Relaxed structures: Pnma FeB(001) on I41/a BaWO4(001)

2 cells of FeB(001) on 1 of BaWO4(001), with [010] along [100]; the film is strained by +2.4% and −3.8% in the plane and +0.8% along its normal. The learned potential PET-MAD placed the film on the substrate, for up to three pairs of terminations. DFT then relaxed up to 6 Å on each side of the interface, with the rest of the substrate held and the rest of the film rigid, and the same atoms of each slab alone.

The interface (24 B, 6 Ba, 24 Fe, 24 O and 6 W atoms), relaxed in r2SCAN+rVV10:
84
Lattice="5.609 0 0 0 5.609 0 0 0 44.8" pbc="T T F"
O 4.385 2.014 7.059
O 1.208 3.602 7.059
Ba 2.805 5.607 7.979
W 5.605 2.802 8.064
O 0.81 1.493 8.998
O 4.795 4.106 9.009
O 3.533 1.507 10.135
O 2.076 4.098 10.133
Ba 0.001 0 11.121
W 2.805 2.803 11.123
O 1.509 2.088 12.12
O 4.1 3.521 12.12
O 4.1 0.717 13.261
O 1.509 4.892 13.261
W 2.804 0 14.26
Ba 0 2.804 14.26
O 2.088 1.295 15.26
O 3.521 4.314 15.26
O 4.892 1.295 16.401
O 0.717 4.314 16.401
W 0 0 17.401
Ba 2.804 2.804 17.401
O 1.295 0.717 18.4
O 4.314 4.892 18.4
O 4.314 2.088 19.541
O 1.295 3.521 19.541
W 5.606 2.814 20.535
Ba 2.808 0 20.574
O 4.951 4.129 21.542
O 0.685 1.523 21.55
O 3.394 1.464 22.771
O 2.303 4.229 22.911
Ba 0.058 0.103 23.786
W 2.953 2.841 23.814
O 4.633 3.231 24.435
O 1.522 2.167 24.713
Fe 1.667 3.139 26.392
Fe 4.474 3.194 26.373
B 3.043 4.623 26.546
B 0.279 4.583 26.65
Fe 4.461 0.195 27.402
B 0.255 1.793 27.406
B 3.076 1.793 27.416
Fe 1.664 0.172 27.454
B 1.666 2.158 28.354
B 4.471 2.166 28.376
Fe 3.069 3.726 28.438
Fe 0.264 3.715 28.464
B 4.47 5.011 29.444
Fe 0.263 1.018 29.494
Fe 3.07 1.015 29.492
B 1.667 5.004 29.468
Fe 1.669 3.003 30.448
Fe 4.467 3.004 30.448
B 0.259 4.613 30.431
B 3.073 4.613 30.432
Fe 1.666 0.203 31.503
Fe 4.471 0.203 31.503
B 0.264 1.803 31.521
B 3.068 1.803 31.521
B 1.666 2.204 32.46
B 4.471 2.204 32.46
Fe 0.264 3.804 32.478
Fe 3.068 3.804 32.478
Fe 0.264 1 33.553
Fe 3.068 1 33.553
B 1.666 5.008 33.571
B 4.471 5.008 33.571
Fe 1.666 3.007 34.528
Fe 4.471 3.007 34.528
B 0.264 4.608 34.51
B 3.068 4.608 34.51
Fe 1.666 0.203 35.602
Fe 4.471 0.203 35.602
B 0.264 1.803 35.62
B 3.068 1.803 35.62
B 1.666 2.204 36.559
B 4.471 2.204 36.559
Fe 0.264 3.804 36.577
Fe 3.068 3.804 36.577
Fe 0.264 1 37.651
Fe 3.068 1 37.651
B 1.666 5.008 37.67
B 4.471 5.008 37.67

The strained slab of Pnma FeB(001) alone (24 B and 24 Fe atoms), relaxed in r2SCAN+rVV10:
48
Lattice="5.609 0 0 0 5.609 0 0 0 25.6" pbc="T T F"
Fe 1.67 3.212 7.271
Fe 4.474 3.212 7.271
B 0.267 4.632 7.29
B 3.072 4.632 7.29
Fe 1.67 0.186 8.228
Fe 4.474 0.186 8.228
B 0.267 1.842 8.181
B 3.072 1.842 8.181
B 1.67 2.19 9.185
B 4.474 2.19 9.185
Fe 0.267 3.809 9.245
Fe 3.072 3.809 9.245
Fe 0.267 1.001 10.257
Fe 3.072 1.001 10.257
B 1.67 5.012 10.309
B 4.474 5.012 10.309
Fe 1.669 3.008 11.243
Fe 4.474 3.008 11.243
B 0.267 4.622 11.273
B 3.072 4.622 11.273
Fe 1.669 0.234 12.312
Fe 4.474 0.234 12.312
B 0.267 1.835 12.331
B 3.072 1.835 12.331
B 1.669 2.235 13.269
B 4.474 2.235 13.269
Fe 0.267 3.836 13.288
Fe 3.072 3.836 13.288
Fe 0.267 1.032 14.362
Fe 3.072 1.032 14.362
B 1.669 5.04 14.38
B 4.474 5.04 14.38
Fe 1.669 3.039 15.337
Fe 4.474 3.039 15.337
B 0.267 4.64 15.319
B 3.072 4.64 15.319
Fe 1.669 0.234 16.411
Fe 4.474 0.234 16.411
B 0.267 1.835 16.429
B 3.072 1.835 16.429
B 1.669 2.235 17.368
B 4.474 2.235 17.368
Fe 0.267 3.836 17.387
Fe 3.072 3.836 17.387
Fe 0.267 1.032 18.461
Fe 3.072 1.032 18.461
B 1.669 5.04 18.479
B 4.474 5.04 18.479

The interface (24 B, 6 Ba, 24 Fe, 24 O and 6 W atoms), relaxed in r2SCAN+rVV10:
84
Lattice="5.609 0 0 0 5.609 0 0 0 44.8" pbc="T T F"
O 4.385 2.014 7.121
O 1.208 3.602 7.12
Ba 2.805 5.607 8.041
W 5.605 2.802 8.126
O 0.81 1.493 9.06
O 4.795 4.106 9.071
O 3.533 1.507 10.196
O 2.076 4.098 10.195
Ba 0.001 0 11.182
W 2.805 2.803 11.184
O 1.509 2.088 12.182
O 4.1 3.521 12.182
O 4.1 0.717 13.322
O 1.509 4.892 13.322
W 2.804 0 14.322
Ba 0 2.804 14.322
O 2.088 1.295 15.322
O 3.521 4.314 15.322
O 4.892 1.295 16.462
O 0.717 4.314 16.462
W 0 0 17.462
Ba 2.804 2.804 17.462
O 1.295 0.717 18.462
O 4.314 4.892 18.462
O 4.314 2.088 19.602
O 1.295 3.521 19.602
Ba 2.82 0.008 20.636
W 0.008 2.79 20.592
O 0.689 1.476 21.58
O 4.953 4.09 21.61
O 3.398 1.514 22.891
O 2.324 4.279 22.926
Ba 5.59 5.553 23.777
W 2.76 2.84 23.89
O 1.097 2.383 24.474
O 4.211 3.438 24.826
B 2.701 0.793 26.516
Fe 1.221 2.357 26.463
Fe 4.034 2.403 26.465
B 5.393 0.828 26.639
B 1.241 0.154 26.783
B 4.022 0.379 27.437
Fe 2.608 4.423 27.484
Fe 5.446 4.42 27.496
Fe 2.619 1.635 28.496
Fe 5.417 1.654 28.531
B 1.219 3.201 28.508
B 4.024 3.223 28.516
B 2.617 3.611 29.488
B 5.429 3.614 29.496
Fe 1.221 5.225 29.485
Fe 4.023 5.205 29.491
B 2.627 0.828 30.549
B 5.421 0.829 30.55
Fe 1.222 2.408 30.557
Fe 4.019 2.428 30.564
B 1.22 0.43 31.503
B 4.024 0.43 31.503
Fe 2.622 4.439 31.521
Fe 5.426 4.439 31.521
Fe 2.622 1.634 32.596
Fe 5.426 1.634 32.596
B 1.22 3.235 32.614
B 4.024 3.235 32.614
B 2.622 3.635 33.553
B 5.426 3.635 33.553
Fe 1.22 5.236 33.571
Fe 4.024 5.236 33.571
Fe 1.22 2.431 34.645
Fe 4.024 2.431 34.645
B 2.622 0.83 34.663
B 5.426 0.83 34.663
B 1.22 0.43 35.602
B 4.024 0.43 35.602
Fe 2.622 4.439 35.62
Fe 5.426 4.439 35.62
Fe 2.622 1.634 36.694
Fe 5.426 1.634 36.694
B 1.22 3.235 36.713
B 4.024 3.235 36.713
B 2.622 3.635 37.651
B 5.426 3.635 37.651
Fe 1.22 5.236 37.67
Fe 4.024 5.236 37.67

The strained slab of Pnma FeB(001) alone (24 B and 24 Fe atoms), relaxed in r2SCAN+rVV10:
48
Lattice="5.609 0 0 0 5.609 0 0 0 25.6" pbc="T T F"
B 2.631 0.816 7.245
B 5.435 0.816 7.245
Fe 1.228 2.338 7.294
Fe 4.033 2.338 7.294
B 1.228 0.282 7.943
B 4.033 0.282 7.943
Fe 2.631 4.399 8.211
Fe 5.435 4.399 8.211
Fe 2.631 1.594 9.26
Fe 5.435 1.594 9.26
B 1.228 3.2 9.274
B 4.033 3.2 9.274
B 2.631 3.588 10.233
B 5.435 3.588 10.233
Fe 1.228 5.199 10.222
Fe 4.033 5.199 10.223
B 2.631 0.786 11.299
B 5.435 0.786 11.299
Fe 1.228 2.371 11.297
Fe 4.033 2.371 11.297
B 1.228 0.386 12.245
B 4.033 0.386 12.245
Fe 2.631 4.394 12.263
Fe 5.435 4.394 12.263
Fe 2.631 1.59 13.337
Fe 5.435 1.59 13.337
B 1.228 3.19 13.355
B 4.033 3.19 13.355
B 2.631 3.591 14.294
B 5.435 3.591 14.294
Fe 1.228 5.191 14.312
Fe 4.033 5.191 14.312
B 2.631 0.786 15.405
B 5.435 0.786 15.405
Fe 1.228 2.387 15.387
Fe 4.033 2.387 15.387
B 1.228 0.386 16.344
B 4.033 0.386 16.344
Fe 2.631 4.394 16.362
Fe 5.435 4.394 16.362
Fe 2.631 1.59 17.436
Fe 5.435 1.59 17.436
B 1.228 3.19 17.454
B 4.033 3.19 17.454
B 2.631 3.591 18.393
B 5.435 3.591 18.393
Fe 1.228 5.191 18.411
Fe 4.033 5.191 18.411
